Relaxed structures from a DFT study of an O vacancy near the interface of amorphous HfO2 on amorphous Al2O3

They can include metastable forms and reference structures, such as a clean host or a free molecule. Learned potentials proposed many of the starting structures, and made any amorphous part.

A periodic cell (Al52Hf40O157, charge +2), relaxed in r2SCAN:
249
Lattice="11 0 0 0 11 0 0 0 23.3476" pbc="T T T"
O 6.672 2.773 0.002
Al 7.843 5.702 0.054
Al 3.289 7.048 0.06
O 0.796 4.447 0.166
Hf 0.068 6.479 0.298
Hf 1.15 9.427 0.318
Hf 4.714 2.294 0.445
O 2.381 0.07 0.481
O 3.796 5.338 0.491
O 9.701 3.056 0.562
O 7.121 7.208 0.652
Hf 8.184 1.848 0.876
Hf 4.465 10.002 0.961
O 1.763 7.524 1.129
O 10.014 8.178 1.123
Hf 8.022 8.92 1.054
O 4.411 7.771 1.317
O 8.612 10.956 1.412
O 7.481 4.92 1.614
O 0.995 1.889 1.655
O 6.289 9.838 1.734
O 4.381 1.058 1.934
Hf 5.341 5.79 1.901
O 5.053 3.709 1.987
O 10.193 5.581 2.006
Hf 0.086 3.711 2.199
O 0.849 9.802 2.314
O 7.026 1.718 2.621
O 3.397 9.889 2.65
Hf 2.327 0.683 2.747
O 1.655 4.383 3.059
Hf 2.852 7.965 3.089
Hf 10.596 8.347 3.147
O 8.39 9.008 3.14
O 3.865 6.242 3.316
Hf 8.42 5.216 3.375
Hf 7.353 10.851 3.383
O 6.569 6.41 3.507
O 9.536 3.43 3.55
Hf 5.286 2.603 3.701
O 1.111 7.184 3.664
O 3.474 1.787 4.105
O 9.383 6.935 4.167
O 1.237 0.826 4.424
O 7.079 3.92 4.359
O 8.941 0.518 4.479
O 4.505 4.201 4.629
Hf 2.602 5.115 4.636
Hf 7.426 7.898 4.735
O 6.299 9.707 4.686
O 3.176 8.467 4.973
O 10.731 9.142 4.975
Hf 8.372 2.464 5.082
O 6.441 1.507 5.162
Hf 10.747 0.087 5.491
O 1.879 3.473 5.568
Hf 5.699 5.523 5.678
O 7.73 6.012 5.751
O 5.732 7.553 5.872
O 1.308 6.033 6.034
Hf 4.606 9.251 6.025
O 4.159 0.233 6.071
Hf 2.614 1.596 6.097
O 10.036 5.06 6.125
Hf 10.503 7.155 6.08
O 10.262 2.054 6.193
O 8.541 8.592 6.208
O 3.793 5.821 6.489
O 1.403 10.997 6.818
O 8.078 3.149 6.928
O 4.322 2.786 6.997
Hf 0.616 4.098 7.021
Hf 5.628 1.206 7.206
O 0.885 8.188 7.307
O 9.888 10.597 7.412
O 7.71 0.797 7.523
Hf 8.409 5.087 7.5
O 6.264 4.99 7.551
Hf 7.91 9.808 7.593
Hf 2.521 6.939 7.656
O 5.866 10.078 7.673
O 1.594 2.398 7.836
O 3.679 8.671 7.846
O 9.564 6.91 7.854
Hf 9.402 1.78 8.103
O 10.049 3.79 8.426
O 1.495 5.297 8.394
Hf 0.632 9.917 8.357
Hf 4.845 4.011 8.624
O 3.866 0.754 8.653
O 5.978 2.348 8.931
O 4.104 5.881 9.316
O 10.976 0.803 9.369
O 8.385 9.233 9.386
Hf 4.285 9.896 9.424
Hf 2.223 1.626 9.604
O 8.362 5.463 9.554
O 3.16 3.491 9.711
O 2.115 10.324 9.745
O 2.164 7.292 9.901
Hf 9.409 7.324 9.866
O 10.965 8.688 9.918
O 8.845 2.177 10.017
O 5.802 8.434 10.028
Hf 2.162 5.232 10.294
O 5.867 10.932 10.408
Hf 9.561 4.052 10.538
O 0.731 3.816 10.568
O 5.615 3.975 10.816
Hf 5.617 1.883 10.885
Hf 4.563 7.101 10.872
O 10.495 6.061 11.027
Hf 7.253 9.603 11.079
O 3.628 8.91 11.216
Hf 10.193 0.835 11.283
O 3.74 1.449 11.251
Hf 1.514 8.874 11.32
O 8.364 7.854 11.506
O 1.289 1.459 11.572
O 8.256 0.266 11.792
O 3.189 5.968 12.008
O 8.254 4.44 12.098
Al 6.511 4.726 12.093
O 6.135 6.472 12.068
O 10.984 10.122 12.11
O 10.158 2.663 12.161
Al 0.857 3.182 12.22
Al 2.733 1.23 12.72
O 6.479 2.068 12.722
Al 10.716 6.293 12.777
O 1.093 7.466 12.834
Al 7.479 7.325 12.983
O 6.838 9.089 13.019
O 0.608 4.79 13.107
O 2.143 10.454 13.221
O 2.262 2.964 13.315
Al 8.132 1.309 13.355
O 9.05 6.362 13.624
Al 2.694 6.653 13.594
O 4.201 0.709 13.737
O 9.79 0.678 13.778
O 6.578 4.562 13.9
Al 0.342 10.655 13.861
Al 8.368 4.527 14.008
O 3.541 8.201 13.997
Al 5.644 1.545 14.214
O 8.636 2.795 14.343
Al 3.572 10.026 14.277
O 4.371 5.835 14.501
O 7.017 0.46 14.56
Al 1.531 4.147 14.631
Al 6.843 9.692 14.689
O 0.918 1.236 14.774
O 6.748 7.328 14.771
Al 10.252 2.126 14.892
Al 4.882 7.505 14.99
O 1.94 5.899 15.058
Al 5.366 4.571 15.155
O 5.164 9.517 15.301
O 10.865 9.664 15.261
O 10.861 3.819 15.359
O 5.302 2.748 15.491
O 8.246 9.207 15.678
O 3.068 10.803 15.846
Al 2.244 1.407 15.897
O 2.478 3.261 15.907
O 8.449 5.193 15.85
Al 8.247 7.319 15.865
O 10.013 7.079 16.255
O 9.829 1.283 16.397
Al 10.281 5.194 16.437
Al 9.375 10.479 16.368
Al 0.069 8.472 16.542
O 4.236 7.311 16.659
Al 2.372 6.319 16.777
O 5.827 4.869 16.918
Al 4.372 10.302 16.998
Al 5.625 2.385 17.248
O 1.636 7.945 17.211
O 0.823 5.443 17.317
Al 7.59 4.835 17.389
O 5.436 0.674 17.481
O 7.355 7.121 17.455
O 8.094 0.148 17.614
O 2.401 1.616 17.622
Al 8.711 1.786 17.622
O 7.358 2.936 17.569
Al 2.507 3.45 17.699
O 10.365 9.713 17.679
Al 5.595 7.59 17.756
O 3.178 5.183 17.934
O 5.528 9.301 17.932
O 9.684 4.438 18.03
O 4.365 3.121 18.397
O 3.053 10.093 18.397
Al 4.866 4.962 18.474
Al 6.753 10.466 18.517
Al 2.135 8.659 18.744
Al 2.493 0.625 19.02
O 1.241 3.427 19.012
Al 0.273 4.975 18.965
O 7.667 5.287 19.146
O 5.288 6.582 19.128
O 9.445 2.091 19.245
Al 8.013 7.201 19.254
O 7.626 9.078 19.347
Al 10.67 10.351 19.298
O 0.808 0.719 19.556
Al 8.81 3.996 19.618
O 9.692 7.094 19.571
O 0.74 9.034 19.764
O 1.067 6.207 19.957
O 3.039 7.795 19.95
O 6.684 0.554 20.062
Al 0.215 2.373 20.056
O 3.636 1.186 20.222
O 5.372 4.417 20.196
Al 4.065 3.069 20.317
Al 8.273 1.3 20.543
Al 0.031 7.568 20.506
O 9.447 10.81 20.455
O 10.337 4.114 20.555
O 7.812 3.047 20.73
Al 2.665 6.123 20.721
Al 5.845 6.066 20.872
O 7.138 7.258 20.896
O 2.961 4.331 21.034
Al 7.095 9 21.014
O 5.359 9.597 21.043
Al 5.158 0.548 21.127
Al 4.037 8.481 21.215
O 5.117 2.41 21.575
Al 6.476 3.524 21.695
O 4.405 6.813 21.708
O 0.426 2.331 21.869
O 0.12 8.037 22.214
Al 9.444 10.672 22.224
O 8.478 1.126 22.313
O 6.605 5.156 22.272
Al 10.42 3.824 22.428
O 1.993 6.232 22.376
O 8.154 9.434 22.391
O 9.483 5.484 22.705
O 3.152 8.878 22.715
O 5.054 0.362 22.9
Al 2.529 4.452 22.864
O 0.027 10.902 22.906
O 2.821 2.691 23.185
Al 1.313 1.472 23.255

A periodic cell (Al52Hf40O157, charge +2), relaxed in HSE06:
249
Lattice="11 0 0 0 11 0 0 0 23.3476" pbc="T T T"
Al 7.84 5.698 0.044
Al 3.285 7.049 0.057
O 0.793 4.451 0.161
Hf 0.062 6.481 0.288
Hf 1.135 9.432 0.315
Hf 4.706 2.293 0.432
O 2.363 0.074 0.461
O 3.793 5.338 0.482
O 9.698 3.05 0.56
O 7.149 7.215 0.624
Hf 8.175 1.848 0.861
Hf 4.462 10.01 0.945
Hf 8.023 8.924 1.034
O 1.757 7.531 1.117
O 10.022 8.187 1.113
O 4.406 7.757 1.318
O 8.599 10.963 1.409
O 7.459 4.928 1.604
O 0.999 1.897 1.651
O 6.287 9.835 1.714
O 4.36 1.044 1.907
Hf 5.32 5.776 1.908
O 5.038 3.697 1.986
O 10.181 5.58 1.993
Hf 0.085 3.719 2.194
O 0.832 9.816 2.303
O 7.01 1.71 2.604
O 3.376 9.882 2.614
Hf 2.326 0.682 2.735
O 1.635 4.389 3.079
Hf 2.852 7.96 3.074
Hf 10.59 8.36 3.14
O 8.388 9.005 3.121
O 3.851 6.229 3.311
Hf 8.412 5.219 3.358
Hf 7.363 10.849 3.365
O 9.532 3.442 3.544
O 6.566 6.409 3.503
Hf 5.297 2.606 3.707
O 1.107 7.21 3.657
O 3.488 1.777 4.097
O 9.38 6.937 4.16
O 7.085 3.916 4.346
O 1.249 0.826 4.422
O 8.945 0.529 4.464
O 4.518 4.204 4.632
Hf 2.612 5.107 4.646
Hf 7.433 7.897 4.728
O 6.313 9.706 4.675
O 3.207 8.483 4.943
O 10.722 9.146 4.968
Hf 8.378 2.466 5.079
O 6.453 1.515 5.163
Hf 10.752 0.09 5.483
O 1.891 3.469 5.578
Hf 5.705 5.529 5.681
O 7.736 6.007 5.745
O 5.75 7.558 5.87
O 1.311 6.034 6.03
Hf 4.621 9.251 6.018
O 4.169 0.235 6.083
Hf 2.62 1.589 6.087
O 10.049 5.066 6.14
Hf 10.501 7.156 6.076
O 10.262 2.046 6.189
O 8.541 8.591 6.204
O 3.797 5.841 6.474
O 1.4 10.996 6.808
O 8.096 3.147 6.928
O 4.339 2.783 7.009
Hf 0.627 4.092 7.027
Hf 5.634 1.204 7.217
O 0.883 8.189 7.299
O 9.89 10.6 7.404
O 7.715 0.794 7.538
O 6.272 4.987 7.547
Hf 8.421 5.087 7.497
Hf 2.513 6.945 7.646
Hf 7.919 9.807 7.591
O 5.877 10.073 7.669
O 1.606 2.384 7.835
O 3.688 8.666 7.834
O 9.562 6.915 7.851
Hf 9.411 1.78 8.103
O 10.063 3.786 8.428
O 1.532 5.281 8.381
Hf 0.632 9.924 8.352
Hf 4.867 4.004 8.637
O 3.889 0.746 8.67
O 5.989 2.342 8.946
O 4.13 5.869 9.341
O 10.984 0.788 9.37
O 8.382 9.222 9.383
Hf 4.296 9.881 9.42
O 8.379 5.46 9.549
Hf 2.241 1.619 9.605
O 3.179 3.48 9.709
O 2.123 10.314 9.734
O 2.157 7.277 9.874
Hf 9.408 7.322 9.864
O 10.968 8.687 9.909
O 8.881 2.175 10.021
O 5.809 8.434 10.035
Hf 2.194 5.23 10.283
O 5.864 10.921 10.427
Hf 9.58 4.056 10.542
O 0.75 3.839 10.578
O 5.627 3.963 10.829
Hf 5.612 1.873 10.893
Hf 4.588 7.094 10.886
O 10.483 6.065 11.036
Hf 7.263 9.602 11.084
O 3.624 8.89 11.2
Hf 10.207 0.845 11.291
O 3.737 1.447 11.261
Hf 1.513 8.862 11.301
O 8.372 7.857 11.508
O 1.296 1.469 11.568
O 8.267 0.266 11.788
O 3.194 5.981 12.006
O 8.265 4.437 12.099
Al 6.527 4.716 12.098
O 6.156 6.463 12.07
O 0.007 10.125 12.108
O 10.175 2.68 12.157
Al 0.87 3.191 12.222
Al 2.735 1.232 12.729
O 6.485 2.062 12.724
Al 10.722 6.29 12.778
O 1.096 7.464 12.828
Al 7.493 7.321 12.985
O 6.849 9.083 13.019
O 0.62 4.796 13.113
O 2.151 10.473 13.24
O 2.259 2.96 13.325
Al 8.136 1.307 13.351
O 9.058 6.357 13.626
Al 2.692 6.662 13.592
O 4.21 0.715 13.739
O 9.808 0.693 13.751
O 6.589 4.563 13.901
Al 0.352 10.661 13.861
Al 8.377 4.527 14.005
O 3.543 8.207 13.998
Al 5.656 1.542 14.217
O 8.64 2.793 14.334
Al 3.579 10.037 14.285
O 4.383 5.84 14.499
O 7.026 0.452 14.552
Al 1.527 4.151 14.635
Al 6.846 9.683 14.687
O 0.913 1.239 14.787
O 6.755 7.338 14.773
Al 10.254 2.129 14.883
Al 4.882 7.509 14.99
O 1.95 5.902 15.057
Al 5.376 4.575 15.151
O 5.166 9.521 15.297
O 10.858 9.672 15.257
O 10.856 3.826 15.356
O 5.311 2.752 15.487
O 8.247 9.21 15.682
O 3.081 10.821 15.849
Al 2.245 1.418 15.896
O 2.474 3.265 15.907
O 8.452 5.198 15.855
Al 8.247 7.325 15.871
O 10.011 7.085 16.255
O 9.809 1.283 16.38
Al 10.279 5.2 16.438
Al 9.373 10.482 16.366
Al 0.066 8.48 16.538
O 4.241 7.314 16.657
Al 2.371 6.323 16.773
O 5.827 4.865 16.915
Al 4.374 10.318 17.001
Al 5.628 2.397 17.244
O 1.633 7.95 17.208
O 0.824 5.447 17.312
Al 7.586 4.84 17.387
O 5.442 0.685 17.481
O 7.351 7.123 17.455
O 8.096 0.151 17.617
O 2.396 1.626 17.619
Al 8.707 1.788 17.614
O 7.361 2.942 17.565
Al 2.504 3.458 17.696
O 10.371 9.726 17.672
Al 5.595 7.598 17.753
O 3.175 5.187 17.925
O 5.524 9.31 17.927
O 9.694 4.446 18.032
O 4.362 3.129 18.39
O 3.048 10.103 18.393
Al 4.861 4.968 18.464
Al 6.753 10.47 18.512
Al 2.131 8.667 18.739
Al 2.492 0.636 19.014
O 1.242 3.433 19.012
Al 0.277 4.977 18.96
O 7.671 5.289 19.138
O 5.282 6.585 19.118
O 9.444 2.096 19.234
Al 8.01 7.203 19.251
O 7.62 9.081 19.337
Al 10.672 10.362 19.29
O 0.808 0.728 19.554
Al 8.812 3.995 19.607
O 9.685 7.102 19.576
O 0.734 9.04 19.755
O 1.065 6.21 19.953
O 3.029 7.806 19.952
O 6.682 0.55 20.06
Al 0.212 2.382 20.054
O 3.638 1.196 20.21
O 5.368 4.422 20.184
Al 4.063 3.079 20.307
O 9.444 10.82 20.439
Al 8.269 1.303 20.529
Al 0.03 7.573 20.497
O 10.334 4.106 20.553
O 7.805 3.045 20.709
Al 2.665 6.132 20.72
Al 5.842 6.067 20.858
O 7.125 7.268 20.881
O 2.962 4.341 21.027
Al 7.087 9.009 21
O 5.353 9.6 21.038
Al 5.153 0.554 21.113
Al 4.037 8.48 21.212
O 5.112 2.419 21.565
Al 6.476 3.526 21.681
O 4.397 6.809 21.694
O 0.423 2.334 21.867
O 6.612 5.157 22.25
O 0.12 8.032 22.205
Al 9.438 10.681 22.204
O 8.476 1.133 22.299
Al 10.416 3.821 22.429
O 1.99 6.232 22.373
O 8.149 9.447 22.373
O 9.481 5.476 22.703
O 3.162 8.877 22.717
O 5.043 0.37 22.881
Al 2.526 4.457 22.853
O 0.012 10.899 22.897
O 2.816 2.699 23.174
Al 1.308 1.483 23.252
O 6.664 2.775 23.335

A periodic cell (Al52Hf40O157, charge +2), relaxed in HSE06:
249
Lattice="11 0 0 0 11 0 0 0 23.3476" pbc="T T T"
Al 7.835 5.707 0.077
Al 3.273 7.05 0.059
O 0.776 4.457 0.164
Hf 0.053 6.487 0.299
Hf 1.121 9.437 0.322
Hf 4.68 2.287 0.425
O 2.343 0.082 0.473
O 3.777 5.337 0.481
O 9.666 3.067 0.573
O 7.146 7.225 0.651
Hf 8.146 1.86 0.863
Hf 8.017 8.937 1.037
Hf 4.449 10.011 0.952
O 1.748 7.535 1.12
O 10.018 8.203 1.116
O 4.393 7.757 1.323
O 8.581 10.977 1.419
O 7.443 4.928 1.628
O 0.974 1.903 1.657
O 6.275 9.841 1.718
O 4.344 1.044 1.908
Hf 5.302 5.769 1.911
O 5.015 3.695 1.989
O 10.169 5.59 2.005
Hf 0.065 3.725 2.202
O 0.82 9.823 2.311
O 6.993 1.717 2.613
O 3.361 9.884 2.621
Hf 2.307 0.683 2.734
O 1.617 4.391 3.085
Hf 2.84 7.961 3.076
Hf 10.577 8.364 3.146
O 8.376 9.011 3.126
O 3.834 6.227 3.312
Hf 8.395 5.222 3.38
Hf 7.347 10.854 3.368
O 6.543 6.409 3.518
O 9.516 3.448 3.557
Hf 5.279 2.608 3.709
O 1.094 7.213 3.658
O 3.472 1.776 4.099
O 9.365 6.944 4.167
O 1.231 0.833 4.425
O 7.066 3.917 4.358
O 8.928 0.534 4.471
O 4.5 4.205 4.638
Hf 2.595 5.11 4.65
Hf 7.416 7.902 4.729
O 6.297 9.708 4.677
O 3.193 8.48 4.948
O 10.706 9.152 4.972
Hf 8.359 2.468 5.088
O 6.436 1.516 5.17
Hf 10.735 0.096 5.484
O 1.877 3.471 5.582
Hf 5.688 5.532 5.684
O 7.723 6.006 5.747
O 5.74 7.562 5.882
O 1.288 6.035 6.03
Hf 4.606 9.252 6.021
O 4.156 0.237 6.087
Hf 2.605 1.589 6.084
O 10.029 5.064 6.146
Hf 10.476 7.157 6.079
O 10.247 2.05 6.198
O 8.526 8.589 6.209
O 3.778 5.851 6.472
O 1.386 10.998 6.807
O 8.077 3.147 6.939
O 4.329 2.787 7.021
Hf 0.611 4.089 7.029
Hf 5.618 1.205 7.224
O 0.86 8.193 7.297
O 9.873 10.603 7.405
O 7.697 0.794 7.547
Hf 8.403 5.086 7.503
O 6.254 4.992 7.553
Hf 2.487 6.949 7.639
Hf 7.903 9.807 7.594
O 5.861 10.07 7.675
O 1.597 2.382 7.837
O 3.672 8.663 7.837
O 9.543 6.912 7.857
Hf 9.392 1.782 8.11
Hf 0.617 9.929 8.349
O 10.047 3.787 8.434
O 1.535 5.27 8.375
Hf 4.857 4.003 8.65
O 3.881 0.738 8.669
O 5.976 2.341 8.96
O 10.969 0.788 9.37
O 4.125 5.87 9.363
O 8.367 9.223 9.386
Hf 4.292 9.873 9.42
Hf 2.244 1.618 9.601
O 8.363 5.458 9.559
O 3.166 3.483 9.717
O 2.112 10.31 9.732
O 2.109 7.273 9.857
Hf 9.391 7.325 9.866
O 10.944 8.7 9.908
O 8.865 2.179 10.032
O 5.807 8.431 10.043
Hf 2.182 5.24 10.284
O 5.86 10.919 10.432
Hf 9.568 4.058 10.549
O 0.73 3.854 10.577
Hf 5.622 1.87 10.909
O 5.626 3.961 10.851
Hf 4.602 7.085 10.902
O 10.465 6.078 11.043
Hf 7.258 9.605 11.093
O 3.611 8.871 11.189
Hf 10.212 0.838 11.293
O 3.743 1.449 11.256
Hf 1.502 8.854 11.281
O 8.362 7.86 11.514
O 1.299 1.472 11.558
O 8.275 0.258 11.801
O 3.178 6.005 12.011
O 8.27 4.448 12.125
Al 6.528 4.709 12.122
O 6.157 6.458 12.09
O 0.021 10.13 12.115
O 10.172 2.671 12.163
Al 0.862 3.192 12.209
Al 2.741 1.242 12.725
O 6.503 2.058 12.739
Al 10.705 6.309 12.781
O 1.082 7.479 12.832
Al 7.491 7.328 12.996
O 6.839 9.083 13.027
O 0.607 4.81 13.103
O 2.258 2.977 13.3
O 2.164 10.493 13.255
Al 8.147 1.294 13.366
Al 2.669 6.695 13.592
O 4.23 0.724 13.726
O 9.052 6.388 13.651
O 9.819 0.679 13.773
O 6.585 4.553 13.923
Al 0.375 10.663 13.871
Al 8.375 4.515 14.023
O 3.542 8.223 14.01
Al 5.672 1.541 14.236
O 8.648 2.782 14.349
Al 3.59 10.063 14.296
O 4.378 5.836 14.514
O 7.036 0.438 14.567
Al 1.523 4.181 14.594
Al 6.856 9.665 14.703
O 0.932 1.25 14.797
O 6.752 7.346 14.785
Al 10.267 2.119 14.89
Al 4.882 7.505 14.989
O 1.937 5.934 15.064
Al 5.368 4.566 15.174
O 10.859 3.823 15.345
O 5.167 9.519 15.315
O 10.892 9.656 15.264
O 5.314 2.74 15.512
O 8.278 9.186 15.674
O 8.47 5.201 15.845
Al 2.273 1.478 15.9
O 2.459 3.32 15.861
Al 8.278 7.292 15.858
O 3.115 10.883 15.86
O 10.057 7.046 16.285
O 9.834 1.272 16.394
Al 10.306 5.174 16.444
Al 9.395 10.467 16.365
Al 0.089 8.464 16.546
O 4.226 7.306 16.659
Al 2.464 6.334 16.771
O 5.848 4.895 16.91
Al 4.386 10.313 17.007
O 1.632 7.902 17.247
Al 5.654 2.373 17.272
O 0.907 5.279 17.326
Al 7.601 4.844 17.379
O 5.48 0.651 17.482
O 7.394 2.942 17.542
O 7.373 7.113 17.452
O 8.113 0.13 17.617
O 2.361 1.767 17.626
Al 8.712 1.77 17.612
Al 2.182 3.642 17.615
O 10.384 9.707 17.674
Al 5.601 7.565 17.756
O 3.219 5.146 17.928
O 5.514 9.28 17.942
O 9.671 4.479 18.036
O 3.01 10.143 18.361
O 4.552 3.101 18.475
Al 4.906 4.914 18.492
Al 6.756 10.451 18.505
Al 2.128 8.69 18.751
Al 2.473 0.7 18.975
Al 0.185 5.015 19.037
O 1.141 3.462 19.072
O 7.64 5.275 19.138
O 5.282 6.564 19.126
O 9.416 2.108 19.244
Al 8.019 7.184 19.254
O 7.64 9.066 19.334
Al 10.665 10.369 19.289
O 0.788 0.744 19.533
Al 8.76 3.973 19.611
O 9.708 7.027 19.565
O 0.721 9.046 19.765
O 1.077 6.229 19.949
O 3.034 7.826 19.953
O 6.674 0.523 20.06
Al 0.164 2.374 20.078
O 3.616 1.186 20.203
Al 4.069 3.069 20.285
O 5.362 4.455 20.276
O 9.438 10.833 20.44
Al 8.236 1.303 20.539
Al 0.03 7.576 20.504
O 10.261 4.134 20.582
O 7.753 3.033 20.712
Al 2.676 6.132 20.717
Al 5.839 6.088 20.891
O 7.137 7.271 20.885
O 2.949 4.336 21.017
Al 7.087 9.015 20.994
O 5.351 9.596 21.041
Al 5.133 0.552 21.107
Al 4.025 8.495 21.225
O 5.094 2.403 21.564
Al 6.43 3.554 21.68
O 4.389 6.828 21.709
O 0.38 2.343 21.88
O 0.105 8.035 22.208
Al 9.428 10.69 22.205
O 8.46 1.137 22.306
O 6.613 5.176 22.286
Al 10.383 3.838 22.444
O 1.982 6.236 22.367
O 8.145 9.452 22.373
O 9.469 5.496 22.726
O 3.145 8.887 22.726
Al 2.509 4.457 22.842
O 5.019 0.363 22.88
O 0.001 10.906 22.898
O 2.789 2.699 23.173
Al 1.284 1.489 23.258
O 6.633 2.783 23.337

A periodic cell (Al52Hf40O157, charge +1, net moment 1 μB), relaxed in HSE06:
249
Lattice="11 0 0 0 11 0 0 0 23.3476" pbc="T T T"
O 0.76 4.494 0.157
Hf 0.048 6.539 0.262
Hf 1.173 9.487 0.333
Hf 4.657 2.288 0.422
O 2.385 0.153 0.502
O 9.648 3.066 0.542
O 3.77 5.414 0.483
O 7.151 7.239 0.592
Hf 8.115 1.859 0.799
Hf 4.497 9.997 0.965
O 1.739 7.59 1.141
O 10.036 8.216 1.139
Hf 8.044 8.935 1.06
O 4.412 7.799 1.312
O 8.565 10.995 1.416
O 7.441 4.939 1.564
O 0.984 1.937 1.654
O 6.3 9.816 1.778
O 5.031 3.724 1.949
Hf 5.318 5.792 1.869
O 4.357 1.116 1.966
O 10.162 5.608 1.986
Hf 0.069 3.752 2.177
O 0.844 9.868 2.327
O 7 1.739 2.575
O 3.39 9.911 2.616
Hf 2.322 0.71 2.734
O 1.618 4.41 3.078
Hf 2.869 7.977 3.058
Hf 10.621 8.374 3.148
O 8.426 9.04 3.142
Hf 8.411 5.248 3.309
O 3.866 6.249 3.3
Hf 7.375 10.885 3.363
O 9.532 3.479 3.543
O 6.589 6.443 3.474
Hf 5.28 2.615 3.668
O 1.134 7.22 3.68
O 3.477 1.804 4.121
O 9.396 6.953 4.161
O 7.084 3.947 4.327
O 1.248 0.852 4.433
O 8.959 0.569 4.459
O 4.517 4.219 4.61
Hf 2.613 5.13 4.631
Hf 7.451 7.915 4.722
O 6.344 9.732 4.698
O 3.225 8.511 4.93
O 10.738 9.162 4.98
O 6.457 1.539 5.135
Hf 8.382 2.504 5.066
Hf 10.756 0.11 5.484
O 1.903 3.493 5.582
Hf 5.717 5.535 5.66
O 7.742 6.028 5.748
O 5.755 7.566 5.848
O 1.321 6.045 6.037
Hf 4.638 9.264 6.01
O 4.178 0.247 6.083
Hf 2.626 1.606 6.087
O 10.058 5.083 6.148
Hf 10.515 7.17 6.077
O 10.274 2.069 6.19
O 8.554 8.6 6.211
O 3.807 5.858 6.46
O 1.407 0.009 6.814
O 8.102 3.166 6.923
O 4.355 2.797 7.005
Hf 0.637 4.109 7.027
Hf 5.645 1.217 7.199
O 0.902 8.197 7.306
O 9.899 10.616 7.411
O 7.724 0.805 7.51
O 6.277 4.999 7.534
Hf 8.428 5.105 7.492
Hf 2.535 6.949 7.645
Hf 7.927 9.818 7.59
O 5.885 10.088 7.675
O 1.613 2.403 7.836
O 3.702 8.675 7.828
O 9.575 6.929 7.854
Hf 9.418 1.788 8.095
O 10.073 3.791 8.428
O 1.526 5.306 8.392
Hf 0.646 9.932 8.356
Hf 4.888 4.01 8.635
O 3.891 0.759 8.669
O 6.003 2.339 8.939
O 4.141 5.876 9.329
O 0.003 0.798 9.373
O 8.394 9.226 9.382
Hf 4.301 9.895 9.414
O 8.394 5.468 9.546
Hf 2.243 1.634 9.609
O 3.192 3.495 9.69
O 2.135 10.319 9.736
O 2.205 7.288 9.897
Hf 9.429 7.322 9.867
O 10.991 8.683 9.914
O 8.886 2.171 10.012
O 5.811 8.439 10.028
Hf 2.208 5.229 10.284
O 5.87 10.923 10.429
Hf 9.599 4.048 10.533
O 0.786 3.816 10.578
O 5.636 3.965 10.81
Hf 5.623 1.874 10.887
Hf 4.578 7.109 10.881
O 10.517 6.052 11.026
Hf 7.268 9.596 11.081
O 3.739 1.483 11.249
O 3.639 8.914 11.215
Hf 10.222 0.837 11.297
Hf 1.529 8.861 11.319
O 8.386 7.856 11.505
O 1.31 1.455 11.58
O 8.279 0.258 11.782
O 3.217 5.961 12.009
O 6.164 6.47 12.049
O 10.187 2.685 12.132
O 8.268 4.425 12.071
Al 6.537 4.724 12.075
O 0.023 10.116 12.115
Al 0.889 3.177 12.231
Al 2.763 1.213 12.732
O 6.507 2.065 12.709
Al 10.753 6.266 12.775
O 1.123 7.443 12.831
Al 7.507 7.312 12.983
O 6.863 9.078 13.017
O 0.647 4.771 13.121
Al 8.152 1.313 13.337
O 2.157 10.479 13.256
O 2.258 2.914 13.365
O 4.284 0.651 13.649
O 9.082 6.327 13.59
Al 2.734 6.624 13.615
O 9.842 0.716 13.714
O 6.598 4.564 13.875
Al 0.365 10.665 13.878
Al 8.388 4.526 13.982
O 3.555 8.198 14.007
Al 5.67 1.531 14.197
O 8.653 2.794 14.316
Al 3.609 10.033 14.276
O 7.05 0.453 14.542
O 4.397 5.844 14.49
Al 1.534 4.102 14.673
Al 6.85 9.687 14.682
O 6.772 7.318 14.759
O 0.894 1.207 14.884
Al 10.252 2.118 14.903
Al 4.899 7.513 15.014
Al 5.397 4.577 15.138
O 1.971 5.849 15.07
O 10.833 9.649 15.235
O 5.188 9.496 15.312
O 10.851 3.812 15.362
O 5.306 2.75 15.451
O 8.231 9.204 15.688
O 8.448 5.187 15.824
O 3.141 10.873 15.799
Al 8.222 7.323 15.897
Al 2.212 1.375 16.026
O 2.426 3.21 15.985
O 9.986 7.085 16.238
O 9.742 1.249 16.363
Al 10.262 5.19 16.433
Al 9.359 10.452 16.378
Al 0.061 8.465 16.518
O 4.277 7.303 16.675
Al 2.334 6.282 16.795
O 5.859 4.863 16.888
Al 4.358 10.33 17.025
Al 5.612 2.373 17.217
O 1.628 7.928 17.163
O 0.767 5.492 17.332
Al 7.623 4.739 17.352
O 5.435 0.678 17.472
O 7.351 2.884 17.521
O 7.346 7.15 17.472
Al 8.681 1.733 17.633
O 8.104 0.083 17.68
O 10.393 9.727 17.657
O 2.474 1.575 17.757
Al 2.526 3.402 17.773
Al 5.597 7.61 17.795
O 3.181 5.163 17.92
O 9.637 4.409 17.99
O 5.497 9.318 18.009
O 2.947 10.112 18.217
O 4.422 3.149 18.371
Al 4.89 4.974 18.444
Al 6.795 10.373 18.602
Al 2.114 8.683 18.683
O 1.175 3.494 18.985
Al 0.216 5.059 18.991
O 7.631 5.212 19.088
O 5.292 6.576 19.147
Al 2.635 0.562 19.237
O 9.437 2.078 19.236
Al 8.013 7.079 19.258
Al 10.717 10.396 19.269
O 7.63 8.959 19.422
O 9.723 6.934 19.534
O 0.859 0.73 19.611
Al 8.787 3.941 19.593
O 0.704 9.023 19.711
O 3.051 7.938 19.936
O 1.116 6.264 19.955
O 6.693 0.455 20.092
Al 0.261 2.394 20.054
O 5.31 4.44 20.234
Al 3.921 3.199 20.305
O 9.465 10.801 20.414
Al 8.259 1.266 20.524
O 10.29 4.127 20.548
Al 0.018 7.576 20.474
O 3.653 10.782 20.581
O 7.736 3.001 20.674
Al 2.704 6.302 20.768
Al 5.739 6.118 20.937
O 7.222 7.094 20.939
O 2.939 4.491 21.077
Al 7.206 8.829 21.125
Al 3.918 8.935 21.131
Al 5.238 0.347 21.232
O 4.97 2.246 21.371
O 5.592 9.44 21.425
Al 6.337 3.488 21.565
O 4.313 6.947 21.688
O 0.408 2.38 21.873
O 0.073 8.079 22.181
Al 9.505 10.666 22.174
O 8.488 1.089 22.283
O 6.481 5.102 22.292
Al 10.386 3.857 22.421
O 1.94 6.323 22.407
O 8.314 9.371 22.408
O 9.453 5.504 22.695
O 3.114 8.959 22.769
Al 2.496 4.542 22.863
O 0.054 10.95 22.895
O 5.16 0.403 23.011
O 6.577 2.728 23.215
O 2.793 2.768 23.164
Al 1.299 1.527 23.25
Al 7.786 5.703 23.326
Al 3.313 7.136 23.345
